Relaxed crystal structures

CrCoB3 (Cmcm), relaxed in r2SCAN:
{"group": "Cmcm", "cell": {"a": 2.961, "b": 17.346, "c": 2.988}, "sites": [["Cr", "4c", 0, 0.0739, 0.25], ["Co", "4c", 0, 0.7958, 0.25], ["B", "4c", 0, 0.3761, 0.25], ["B", "4c", 0, 0.4751, 0.25], ["B", "4c", 0, 0.6785, 0.25]]}

CrCo2 (Cmcm), relaxed in r2SCAN:
{"group": "Cmcm", "cell": {"a": 2.562, "b": 12.79, "c": 4.053}, "sites": [["Cr", "4c", 0, 0.1065, 0.25], ["Co", "4c", 0, 0.4419, 0.25], ["Co", "4c", 0, 0.7755, 0.25]]}
